Relaxed crystal structures

TlMgF3 (Pm-3m), relaxed in HSE06:
{"group": "Pm-3m", "cell": {"a": 4.11}, "sites": [["Tl", "1a", 0, 0, 0], ["Mg", "1b", 0.5, 0.5, 0.5], ["F", "3c", 0, 0.5, 0.5]]}

BaSiO3 (Pm-3m), relaxed in HSE06:
{"group": "Pm-3m", "cell": {"a": 3.775}, "sites": [["Ba", "1a", 0, 0, 0], ["Si", "1b", 0.5, 0.5, 0.5], ["O", "3c", 0, 0.5, 0.5]]}

CaSiO3 (I4/mcm), relaxed in HSE06:
{"group": "I4/mcm", "cell": {"a": 5.029, "c": 7.179}, "sites": [["Ca", "4b", 0, 0.5, 0.25], ["Si", "4c", 0, 0, 0], ["O", "4a", 0, 0, 0.25], ["O", "8h", 0.2272, 0.7272, 0]]}
